Relaxed structures from a DFT study of an O vacancy near the interface of SiO2 on the polar faces of 4H-SiC

They can include metastable forms and reference structures, such as a clean host or a free molecule. Learned potentials proposed many of the starting structures, and made any amorphous part.

A periodic cell (C91H8O62Si120), relaxed in r2SCAN:
281
Lattice="11.0972 0 0 -0.4268 11.089 0 -0.8096 0.6209 25.9901" pbc="T T T"
C 4.052 4.635 0.498
C 4.917 1.636 0.647
C 3.163 7.626 0.619
C 7.95 1.042 0.726
C 0.963 5.301 0.718
C 6.149 6.862 0.692
C 8.266 9.025 0.696
C 10.842 0.111 0.757
C 1.876 2.383 0.753
C 10.003 3.051 0.777
C 7.024 3.889 0.769
C 9.175 6.065 0.807
C 0.175 8.288 0.794
C 5.295 9.817 0.773
C 2.308 10.559 0.751
Si 3.615 2.9 1.227
Si 2.746 5.854 1.157
Si 6.585 2.175 1.336
Si 5.729 5.13 1.282
Si 7.845 7.32 1.341
Si 4.869 8.085 1.32
Si 1.888 8.818 1.331
Si 7.025 10.321 1.256
Si 1.45 0.66 1.368
Si 0.595 3.579 1.372
Si 8.729 4.316 1.379
Si -0.233 6.585 1.423
Si 9.974 9.498 1.364
Si 4.023 11.042 1.351
Si 9.624 1.364 1.483
C 2.745 5.842 3.117
C 6.588 2.151 3.227
C 3.612 2.899 3.157
C 5.722 5.111 3.186
C 7.87 7.317 3.227
C 4.873 8.071 3.208
C 1.899 8.804 3.223
C 9.994 9.52 3.25
C 7.028 10.312 3.182
C 4.028 11.035 3.233
C 1.462 0.668 3.252
C 9.595 1.387 3.321
C 0.612 3.608 3.254
C 8.729 4.355 3.255
C -0.227 6.57 3.28
Si 6.166 0.428 3.849
Si 3.179 1.178 3.845
Si 5.304 3.386 3.831
Si 2.334 4.125 3.81
Si 7.433 5.593 3.843
Si 4.443 6.34 3.811
Si 1.492 7.071 3.839
Si 6.587 8.571 3.824
Si 0.204 1.895 3.909
Si 8.292 2.631 3.879
Si 10.439 4.843 3.881
Si 9.577 7.803 3.876
Si 3.601 9.306 3.853
Si 0.613 10.025 3.868
Si 8.721 10.75 3.885
C 6.168 0.418 5.746
C 5.31 3.379 5.736
C 2.339 4.124 5.727
C 7.439 5.595 5.739
C 4.451 6.341 5.72
C 1.491 7.072 5.739
C 6.588 8.565 5.728
C 3.181 1.173 5.752
C 0.197 1.897 5.787
C 8.294 2.631 5.764
C 10.439 4.848 5.764
C 9.583 7.806 5.762
C 3.605 9.303 5.751
C 0.619 10.029 5.766
C 8.722 10.754 5.77
Si 1.479 0.668 6.393
Si 9.576 1.395 6.378
Si 6.584 2.138 6.37
Si 3.61 2.892 6.376
Si 0.636 3.628 6.373
Si 8.724 4.36 6.366
Si 5.727 5.109 6.351
Si 2.76 5.842 6.371
Si -0.218 6.577 6.362
Si 7.864 7.327 6.352
Si 4.883 8.066 6.358
Si 1.905 8.797 6.377
Si 10.009 9.531 6.388
Si 7.014 10.278 6.384
Si 4.035 11.026 6.378
C 8.729 4.358 8.249
C 5.727 5.111 8.238
C -0.211 6.582 8.242
C 7.866 7.333 8.231
C 1.479 0.671 8.286
C 9.577 1.392 8.254
C 6.582 2.13 8.258
C 3.614 2.887 8.281
C 0.643 3.628 8.256
C 2.759 5.84 8.274
C 4.888 8.064 8.257
C 1.907 8.797 8.271
C 10.012 9.536 8.275
C 7.017 10.282 8.279
C 4.035 11.023 8.277
Si 10.038 3.106 8.849
Si 6.991 3.861 8.84
Si 9.165 6.114 8.823
Si 7.875 0.92 8.912
Si 4.884 1.654 8.931
Si 1.91 2.402 8.918
Si 4.035 4.609 8.912
Si 1.053 5.346 8.905
Si 6.169 6.83 8.873
Si 3.189 7.565 8.902
Si 0.198 8.302 8.894
Si 8.299 9.048 8.896
Si 5.312 9.787 8.907
Si 2.333 10.524 8.905
Si -0.664 11.267 8.904
C 10.05 3.095 10.713
C 6.983 3.855 10.701
C 9.168 6.118 10.675
C 7.88 0.927 10.827
C 1.91 2.41 10.827
C 4.042 4.611 10.83
C 1.053 5.341 10.822
C 6.177 6.828 10.77
C 3.197 7.565 10.811
C 0.196 8.295 10.787
C 8.3 9.048 10.794
C 5.316 9.787 10.812
C 2.332 10.524 10.794
C -0.666 11.275 10.798
C 4.884 1.653 10.864
Si 8.736 4.356 11.111
Si 1.476 0.674 11.407
Si 5.771 5.106 11.394
Si 2.764 5.843 11.448
Si -0.253 6.563 11.4
Si 7.892 7.301 11.382
Si 4.915 8.057 11.423
Si 1.899 8.8 11.405
Si 10.018 9.544 11.401
Si 7.025 10.283 11.436
Si 9.591 1.425 11.46
Si 6.607 2.166 11.456
Si 3.602 2.898 11.498
Si 0.604 3.616 11.457
Si 4.027 11 11.465
C 8.74 4.34 12.837
C 1.485 0.672 13.258
C 5.812 5.106 13.311
C -0.279 6.534 13.309
C 7.913 7.272 13.278
C 1.891 8.794 13.279
C 10.027 9.557 13.272
C 7.027 10.284 13.325
C 9.589 1.449 13.443
C 6.62 2.186 13.4
C 0.563 3.614 13.409
C 2.78 5.854 13.375
C 4.945 8.048 13.352
C 4.032 10.98 13.387
C 3.587 2.915 13.468
Si 7.656 5.448 13.817
Si 8.364 2.878 13.898
Si 10.204 4.79 13.862
Si 4.534 6.323 13.879
Si 1.418 7.083 13.904
Si 9.603 7.82 13.861
Si 6.681 8.531 13.943
Si 3.589 9.21 13.946
Si 0.634 10.046 13.894
Si 8.737 10.773 13.944
Si 6.175 0.427 13.977
Si 3.162 1.132 13.974
Si 0.238 1.853 14.018
Si 5.343 3.422 13.959
Si 2.238 4.171 14.041
C 8.731 4.412 15.165
H 1.287 7.171 15.356
O 9.518 7.935 15.49
O 0.712 10.183 15.524
O 6.054 0.424 15.59
O 2.972 1 15.592
O 5.514 3.729 15.583
O 6.966 8.544 15.584
O 3.495 8.776 15.557
O 8.716 10.501 15.571
O 0.453 1.619 15.66
O 1.964 4.425 15.66
O 4.657 6.318 15.683
Si 8.466 8.994 16.15
Si 1.562 0.497 16.289
H 8.719 4.454 16.252
Si 5.157 4.9 16.604
Si 3.71 7.606 16.625
H 10.414 1.769 17.095
Si 2.342 5.019 17.12
O 2.501 6.651 17.089
Si 6.195 0.731 17.165
O 7.441 1.747 17.327
O 3.841 4.482 17.41
O 4.874 1.487 17.724
O 6.21 5.327 17.722
O 8.699 8.946 17.715
O 4.686 8.031 17.776
O 6.013 10.376 17.875
O 1.253 11.447 17.855
O 10.014 1.583 17.955
O 1.45 4.511 18.347
Si 8.593 2.154 18.395
O 8.652 3.787 18.519
O 8.9 6.488 18.727
Si 5.562 9.052 18.698
Si 8.396 8.012 19
Si 1.453 10.084 18.995
Si 4.54 2.166 19.166
O 6.789 8.12 19.177
O 2.993 2.594 19.316
Si 5.855 5.008 19.34
O 5.479 3.449 19.425
Si 8.676 5.077 19.504
Si 1.854 3.652 19.697
O 8.162 1.451 19.788
H 4.787 5.885 19.81
O -0.037 10.328 19.779
O 4.714 9.488 19.965
O 0.501 2.963 20.241
O 7.209 5.218 20.189
O 4.985 1.086 20.262
O 9.107 8.599 20.298
O 2.41 10.703 20.338
O 9.794 4.86 20.639
Si 3.963 10.725 20.701
O 2.395 4.648 20.886
Si 10.068 9.779 20.879
Si 8.613 1.184 21.316
Si -0.542 3.596 21.319
O 9.096 10.952 21.458
O 9.481 2.491 21.755
O 1.031 6.715 21.76
O -0.254 9.065 22.127
O 7.276 1.032 22.231
Si 1.619 5.263 22.18
O 4.539 10.628 22.226
O 0.379 4.235 22.515
Si 0.177 7.665 22.757
Si 5.592 11.521 23.069
O 9.954 6.805 23.202
O 2.518 5.513 23.507
O 5.169 1.537 23.857
O 8.819 4.465 24.096
O 1.131 7.917 24.056
O 4.105 3.702 24.223
O 9.757 2.033 24.32
O 5.071 5.991 24.305
O 3.927 8.184 24.265
O 6.67 8.246 24.274
O 2.386 10.126 24.334
O 8.707 10.366 24.344
O 6.166 10.664 24.306
O -0.013 11.232 24.33
O 2.581 1.606 24.378
Si 9.583 5.881 24.463
Si 3.668 5.179 24.597
Si 4.043 2.209 24.755
Si 5.312 7.515 24.811
Si 2.432 8.567 24.756
Si 7.309 9.67 24.829
Si 1.485 11.322 24.894
Si 9.623 11.624 24.88
Si 8.786 3.125 25.036
O 7.429 2.149 25.319
O -0.103 5.659 25.281
O 8.542 6.767 25.351
H 0.986 3.014 25.648
H 6.246 4.497 25.664
H -0.653 8.862 25.689
H 4.453 10.451 25.671

A periodic cell (C91H8O62Si120, charge +2), relaxed in r2SCAN:
281
Lattice="11.0972 0 0 -0.4268 11.089 0 -0.8096 0.6209 25.9901" pbc="T T T"
C 4.064 4.636 0.49
C 4.922 1.64 0.649
C 3.178 7.635 0.604
C 7.963 1.051 0.708
C 0.982 5.311 0.708
C 6.164 6.865 0.685
C 8.282 9.026 0.7
C 2.316 10.563 0.748
C 10.855 0.114 0.757
C 1.885 2.386 0.752
C 10.017 3.061 0.764
C 7.035 3.894 0.759
C 9.19 6.071 0.797
C 0.189 8.291 0.788
C 5.307 9.822 0.771
Si 3.621 2.903 1.233
Si 2.761 5.861 1.152
Si 6.598 2.179 1.33
Si 5.744 5.133 1.28
Si 7.86 7.32 1.343
Si 4.885 8.09 1.319
Si 1.899 8.82 1.328
Si 7.038 10.326 1.254
Si 1.461 0.666 1.373
Si 0.609 3.587 1.365
Si 8.741 4.322 1.372
Si -0.219 6.588 1.42
Si 9.99 9.499 1.369
Si 4.034 11.043 1.355
Si 9.635 1.371 1.474
C 2.759 5.844 3.108
C 6.6 2.15 3.218
C 3.624 2.899 3.155
C 0.624 3.611 3.245
C 8.741 4.356 3.246
C 5.735 5.11 3.18
C 7.883 7.316 3.223
C 4.885 8.071 3.202
C 1.912 8.803 3.217
C 10.008 9.519 3.248
C 7.041 10.312 3.176
C 4.039 11.034 3.231
C 1.474 0.668 3.251
C 9.607 1.388 3.311
C -0.214 6.57 3.274
Si 6.178 0.427 3.844
Si 3.19 1.177 3.844
Si 5.316 3.385 3.826
Si 2.345 4.126 3.805
Si 7.445 5.591 3.839
Si 4.456 6.339 3.806
Si 1.504 7.07 3.834
Si 6.6 8.569 3.819
Si 3.613 9.304 3.849
Si 0.215 1.896 3.902
Si 8.304 2.631 3.871
Si 10.451 4.843 3.875
Si 9.59 7.801 3.873
Si 0.626 10.024 3.865
Si 8.734 10.75 3.88
C 6.179 0.412 5.741
C 3.193 1.167 5.749
C 5.322 3.374 5.73
C 2.351 4.12 5.721
C 7.451 5.589 5.734
C 4.463 6.336 5.715
C 1.503 7.067 5.734
C 6.6 8.559 5.722
C 3.617 9.297 5.747
C 0.209 1.892 5.781
C 8.306 2.626 5.757
C 10.451 4.843 5.758
C 9.596 7.801 5.758
C 0.632 10.023 5.763
C 8.735 10.749 5.764
Si 5.739 5.103 6.341
Si 7.876 7.321 6.344
Si 1.49 0.662 6.386
Si 9.589 1.389 6.368
Si 6.595 2.132 6.36
Si 3.622 2.887 6.368
Si 0.648 3.622 6.364
Si 8.736 4.354 6.356
Si 2.772 5.837 6.362
Si -0.206 6.572 6.354
Si 4.895 8.06 6.35
Si 1.917 8.791 6.371
Si 10.021 9.525 6.382
Si 7.026 10.272 6.375
Si 4.046 11.02 6.371
C 9.59 1.382 8.248
C 8.742 4.348 8.243
C 5.738 5.1 8.232
C -0.199 6.573 8.238
C 7.878 7.323 8.227
C 1.491 0.66 8.284
C 6.593 2.119 8.252
C 3.625 2.876 8.277
C 0.656 3.618 8.251
C 2.771 5.83 8.269
C 4.899 8.054 8.254
C 1.919 8.788 8.27
C 10.024 9.526 8.274
C 7.028 10.271 8.274
C 4.046 11.012 8.276
Si 10.05 3.096 8.835
Si 7.005 3.85 8.825
Si 9.178 6.104 8.812
Si 7.887 0.908 8.896
Si 4.895 1.641 8.92
Si 1.922 2.389 8.908
Si 4.047 4.598 8.899
Si 1.065 5.336 8.893
Si 6.181 6.818 8.86
Si 3.199 7.555 8.892
Si 0.211 8.291 8.887
Si 8.31 9.038 8.886
Si 5.322 9.776 8.896
Si 2.344 10.513 8.9
Si -0.651 11.256 8.894
C 10.06 3.081 10.704
C 6.997 3.838 10.691
C 9.182 6.105 10.67
C 7.892 0.91 10.815
C 1.921 2.392 10.827
C 4.053 4.595 10.825
C 1.065 5.326 10.817
C 6.189 6.811 10.762
C 3.205 7.55 10.809
C 0.209 8.281 10.79
C 8.311 9.035 10.792
C 5.325 9.771 10.811
C 2.343 10.508 10.802
C -0.652 11.26 10.797
C 4.894 1.636 10.864
Si 8.748 4.342 11.096
Si 1.487 0.657 11.403
Si 9.6 1.41 11.436
Si 6.622 2.147 11.433
Si 0.612 3.601 11.435
Si 5.786 5.086 11.37
Si 2.774 5.827 11.429
Si -0.24 6.548 11.39
Si 7.904 7.285 11.364
Si 4.924 8.038 11.402
Si 1.911 8.783 11.405
Si 10.03 9.53 11.39
Si 7.034 10.271 11.422
Si 3.613 2.882 11.482
Si 4.039 10.982 11.461
C 8.753 4.325 12.826
C 1.495 0.652 13.275
C 5.83 5.076 13.297
C -0.262 6.515 13.311
C 7.923 7.254 13.266
C 4.953 8.019 13.345
C 1.905 8.773 13.3
C 10.037 9.54 13.273
C 7.03 10.269 13.324
C 9.594 1.432 13.431
C 6.638 2.16 13.379
C 0.569 3.596 13.393
C 2.793 5.833 13.372
C 4.043 10.956 13.41
C 3.598 2.898 13.478
Si 7.669 5.431 13.802
Si 4.553 6.286 13.828
Si 9.613 7.796 13.842
Si 8.375 2.863 13.878
Si 5.369 3.389 13.928
Si 10.214 4.773 13.851
Si 1.432 7.058 13.911
Si 6.684 8.509 13.909
Si 0.639 10.018 13.889
Si 8.742 10.758 13.924
Si 6.186 0.419 13.976
Si 3.178 1.117 13.967
Si 0.234 1.846 13.982
Si 2.237 4.156 14.017
Si 3.608 9.176 13.955
C 8.743 4.392 15.156
H 1.327 7.132 15.372
O 9.516 7.914 15.478
O 6.048 0.484 15.609
O 2.973 0.997 15.613
O 5.601 3.651 15.564
O 1.894 4.449 15.638
O 6.941 8.527 15.561
O 3.548 8.704 15.584
O 0.716 10.161 15.552
O 8.713 10.488 15.561
O 0.431 1.617 15.659
O 4.722 6.238 15.697
Si 8.444 8.969 16.094
Si 1.538 0.508 16.205
H 8.732 4.435 16.244
Si 5.167 4.781 16.581
Si 3.864 7.505 16.595
H 10.275 1.773 16.99
Si 2.367 4.973 17.08
Si 6.146 0.78 17.176
O 2.637 6.596 17.166
O 3.816 4.297 17.296
O 7.333 1.84 17.439
O 8.635 8.91 17.66
O 4.774 1.502 17.769
O 6.119 5.187 17.8
O 4.817 7.998 17.764
O 1.25 11.448 17.826
O 9.966 1.618 17.895
O 5.961 10.442 17.916
O 1.517 4.403 18.334
Si 8.567 2.188 18.435
O 8.654 3.812 18.613
Si 5.595 9.078 18.705
O 8.767 6.535 18.927
Si 8.434 8.119 19.035
Si 4.406 2.114 19.21
Si 5.662 5.014 19.398
O 6.858 8.329 19.373
Si 1.35 11.5 19.422
O 2.628 2.146 19.462
O 4.924 3.567 19.579
Si 8.536 5.083 19.619
Si 1.705 3.611 19.732
O 8.209 1.424 19.817
H 4.718 6.052 19.796
O 4.596 9.455 19.896
O 9.416 8.857 20.06
O -0.017 11.035 20.096
O 0.308 3.009 20.23
O 7.03 5.058 20.241
O 4.98 1.096 20.292
O 2.47 10.752 20.285
Si 4.05 10.704 20.729
O 9.631 4.907 20.786
O 2.363 4.522 20.893
Si -0.963 9.983 20.96
Si 8.553 1.198 21.38
Si -0.669 3.648 21.41
O 9.01 10.945 21.594
O 1.046 6.677 21.719
O 9.404 2.501 21.824
O -0.103 9.112 22.019
O 7.185 1.057 22.217
Si 1.618 5.233 22.2
O 4.569 10.57 22.23
O 0.359 4.229 22.528
Si 0.235 7.686 22.721
Si 5.577 11.507 23.128
O 9.988 6.878 23.187
O 2.539 5.483 23.486
O 5.097 1.49 23.855
O 1.204 7.937 23.988
O 8.88 4.486 24.067
O 4.138 3.701 24.212
O 3.964 8.224 24.25
O 9.773 2.038 24.322
O 5.071 6.009 24.283
O 6.689 8.253 24.26
O 2.4 10.157 24.317
O 8.721 10.37 24.344
O 6.19 10.662 24.326
O -0.008 11.229 24.312
O 2.551 1.637 24.377
Si 9.612 5.922 24.451
Si 3.691 5.175 24.606
Si 4.019 2.22 24.777
Si 5.331 7.525 24.81
Si 2.471 8.597 24.752
Si 7.337 9.66 24.847
Si 1.484 11.336 24.903
Si 9.635 11.629 24.893
Si 8.805 3.146 25.03
O 7.437 2.17 25.293
O -0.071 5.707 25.257
O 8.553 6.78 25.335
H 0.998 3.015 25.647
H 6.259 4.501 25.655
H -0.643 8.867 25.682
H 4.458 10.455 25.67

A periodic cell (C91H8O62Si120), relaxed in r2SCAN:
281
Lattice="11.0972 0 0 -0.4268 11.089 0 -0.8096 0.6209 25.9901" pbc="T T T"
C 4.055 4.633 0.496
C 4.934 1.629 0.635
C 3.161 7.624 0.618
C 7.955 1.042 0.734
C 0.965 5.302 0.722
C 6.151 6.864 0.695
C 8.272 9.028 0.698
C 2.313 10.563 0.749
C 10.845 0.114 0.758
C 1.88 2.383 0.751
C 10.006 3.053 0.781
C 7.027 3.891 0.774
C 9.177 6.069 0.808
C 0.177 8.291 0.797
C 5.297 9.815 0.778
Si 3.623 2.895 1.222
Si 2.747 5.852 1.163
Si 6.59 2.176 1.345
Si 5.731 5.131 1.289
Si 7.846 7.323 1.347
Si 4.869 8.085 1.326
Si 1.889 8.821 1.334
Si 7.026 10.322 1.265
Si 1.453 0.663 1.373
Si 0.599 3.58 1.378
Si 8.731 4.32 1.386
Si -0.232 6.587 1.43
Si 9.977 9.502 1.373
Si 4.029 11.044 1.356
Si 9.627 1.367 1.491
C 2.742 5.846 3.121
C 6.585 2.155 3.233
C 3.612 2.901 3.155
C 5.719 5.115 3.191
C 7.866 7.323 3.231
C 4.868 8.075 3.212
C 1.896 8.809 3.226
C 7.025 10.315 3.188
C 4.026 11.04 3.237
C 1.46 0.672 3.255
C 9.593 1.392 3.327
C 0.61 3.613 3.258
C 8.727 4.361 3.26
C -0.231 6.576 3.284
C 9.991 9.525 3.256
Si 5.3 3.391 3.84
Si 2.332 4.129 3.816
Si 4.439 6.345 3.82
Si 1.488 7.076 3.847
Si 6.581 8.575 3.833
Si 6.161 0.434 3.858
Si 3.176 1.183 3.852
Si 0.201 1.9 3.917
Si 8.289 2.637 3.888
Si 10.436 4.848 3.889
Si 7.428 5.599 3.852
Si 9.572 7.809 3.886
Si 3.597 9.311 3.861
Si 0.61 10.031 3.876
Si 8.716 10.755 3.896
C 5.3 3.389 5.743
C 2.331 4.132 5.732
C 7.43 5.603 5.746
C 4.442 6.351 5.727
C 1.481 7.081 5.746
C 6.578 8.573 5.735
C 6.158 0.425 5.753
C 3.172 1.181 5.758
C 0.189 1.905 5.794
C 8.285 2.639 5.771
C 10.431 4.857 5.77
C 9.572 7.814 5.77
C 3.595 9.312 5.758
C 0.61 10.037 5.773
C 8.712 10.763 5.779
Si 1.469 0.677 6.404
Si 9.566 1.404 6.389
Si 6.573 2.146 6.38
Si 3.6 2.901 6.388
Si 0.627 3.636 6.383
Si 8.715 4.369 6.376
Si 5.717 5.119 6.363
Si 2.75 5.852 6.383
Si -0.228 6.586 6.373
Si 7.851 7.335 6.365
Si 4.872 8.075 6.372
Si 1.895 8.806 6.39
Si 9.998 9.54 6.4
Si 7.002 10.287 6.397
Si 4.024 11.035 6.391
C 5.711 5.125 8.249
C 7.846 7.344 8.243
C 1.464 0.683 8.295
C 9.562 1.405 8.264
C 6.566 2.141 8.266
C 3.598 2.898 8.29
C 0.629 3.64 8.264
C 8.716 4.37 8.255
C 2.744 5.854 8.284
C -0.227 6.594 8.252
C 4.872 8.077 8.269
C 1.893 8.809 8.282
C 9.997 9.548 8.286
C 6.999 10.294 8.291
C 4.02 11.034 8.29
Si 6.977 3.873 8.848
Si 9.147 6.127 8.835
Si 7.858 0.932 8.924
Si 4.866 1.666 8.947
Si 1.894 2.415 8.932
Si 10.024 3.12 8.861
Si 4.019 4.622 8.925
Si 1.038 5.359 8.918
Si 6.147 6.845 8.898
Si 3.174 7.579 8.922
Si 0.184 8.314 8.908
Si 8.28 9.059 8.908
Si 5.293 9.797 8.928
Si 2.316 10.536 8.921
Si -0.68 11.28 8.914
C 10.034 3.112 10.726
C 6.965 3.868 10.701
C 9.144 6.135 10.686
C 7.859 0.941 10.839
C 1.888 2.426 10.841
C 4.02 4.626 10.835
C 1.034 5.357 10.831
C 6.144 6.848 10.8
C 3.175 7.584 10.83
C 0.177 8.311 10.8
C 8.276 9.061 10.803
C 5.29 9.801 10.834
C 2.308 10.54 10.81
C -0.687 11.291 10.807
C 4.86 1.669 10.88
Si 8.713 4.371 11.121
Si 1.452 0.692 11.42
Si 5.75 5.111 11.41
Si -0.275 6.576 11.409
Si 7.861 7.316 11.4
Si 1.882 8.815 11.431
Si 9.993 9.558 11.402
Si 9.569 1.443 11.469
Si 6.584 2.185 11.467
Si 3.579 2.921 11.515
Si 0.587 3.638 11.477
Si 2.747 5.861 11.467
Si 4.878 8.082 11.483
Si 7.001 10.296 11.452
Si 4.001 11.014 11.489
C 8.717 4.357 12.846
C 1.454 0.693 13.279
C 5.789 5.103 13.296
C -0.303 6.549 13.312
C 7.877 7.289 13.296
C 1.861 8.814 13.307
C 9.991 9.574 13.269
C 6.999 10.298 13.342
C 6.593 2.202 13.405
C 0.545 3.643 13.446
C 2.764 5.883 13.371
C 4.89 8.085 13.437
C 3.995 11.001 13.408
C 9.565 1.47 13.455
C 3.552 2.946 13.482
Si 7.613 5.457 13.82
Si 8.332 2.898 13.906
Si 10.172 4.812 13.876
Si 4.53 6.329 13.947
Si 1.402 7.093 13.911
Si 9.575 7.83 13.853
Si 0.592 10.054 13.881
Si 8.707 10.794 13.945
Si 6.143 0.448 13.968
Si 3.143 1.168 13.97
Si 0.21 1.885 14.024
Si 5.312 3.436 13.991
Si 6.64 8.545 13.982
Si 2.222 4.234 14.08
Si 3.523 9.248 14.084
C 8.693 4.429 15.172
H 1.255 7.171 15.357
O 9.526 7.959 15.483
O 0.644 10.195 15.528
O 6.012 0.456 15.579
O 2.949 1.029 15.601
O 5.415 3.654 15.63
O 4.763 6.216 15.58
O 6.975 8.571 15.614
O 8.717 10.53 15.579
O 0.43 1.643 15.689
O 1.968 4.592 15.692
O 3.271 9.02 15.722
Si 8.475 9.017 16.142
Si 1.536 0.511 16.225
H 8.671 4.47 16.258
Si 5.127 4.96 16.549
Si 6.222 0.731 17.139
H 10.39 1.69 17.091
Si 2.33 5.263 17.143
O 2.311 6.894 17.213
Si 2.905 8.435 17.239
O 7.435 1.786 17.289
O 3.817 4.714 17.462
O 6.248 5.265 17.668
O 8.776 8.937 17.703
O 4.885 1.376 17.8
O 6.14 10.371 17.789
O 1.301 11.325 17.802
O 9.996 1.462 17.947
O 4.362 8.341 17.96
O 1.435 4.649 18.348
Si 8.596 2.115 18.367
O 8.736 3.732 18.507
Si 5.617 9.09 18.637
O 8.946 6.422 18.676
Si 1.607 10.021 18.774
Si 8.384 7.929 18.901
O 6.763 7.985 18.925
Si 4.49 2.187 19.152
O 2.931 2.609 19.167
Si 5.857 5.007 19.262
O 5.433 3.454 19.402
Si 8.692 5.028 19.478
O 0.18 9.741 19.534
Si 1.843 3.706 19.619
O 8.121 1.414 19.75
H 4.831 5.914 19.765
O 2.649 10.342 20.021
O 7.216 5.174 20.127
O 5.174 9.673 20.063
O 0.5 2.98 20.161
O 9.033 8.524 20.244
O 4.789 1.178 20.37
O 9.768 4.821 20.66
Si -0.946 9.6 20.707
Si 4.107 10.705 20.674
O 2.427 4.599 20.873
O 9.341 10.944 21.14
Si 8.693 1.079 21.222
Si -0.534 3.55 21.285
O 9.527 2.394 21.704
O 1.047 6.647 21.742
O -0.213 8.987 22.02
O 7.382 0.807 22.171
Si 1.641 5.195 22.169
O 4.494 10.629 22.25
O 0.399 4.163 22.485
Si 0.202 7.611 22.734
Si 5.629 11.486 23.052
O 9.965 6.789 23.194
O 2.521 5.463 23.503
O 5.244 1.569 23.792
O 1.151 7.9 24.021
O 8.822 4.465 24.097
O 4.146 3.697 24.228
O 9.755 2.039 24.315
O 5.07 5.996 24.301
O 3.933 8.189 24.264
O 6.675 8.246 24.276
O 2.368 10.111 24.326
O 8.709 10.379 24.326
O 6.157 10.653 24.322
O -0.003 11.259 24.325
O 2.643 1.578 24.353
Si 9.584 5.88 24.467
Si 3.68 5.165 24.601
Si 4.102 2.193 24.731
Si 5.315 7.516 24.816
Si 2.434 8.557 24.756
Si 7.318 9.669 24.836
Si 1.499 11.326 24.896
Si 9.628 11.634 24.883
Si 8.788 3.127 25.044
O 7.435 2.147 25.325
O -0.1 5.666 25.282
O 8.546 6.771 25.349
H 0.986 3.015 25.646
H 6.248 4.499 25.67
H -0.655 8.865 25.691
H 4.454 10.446 25.675
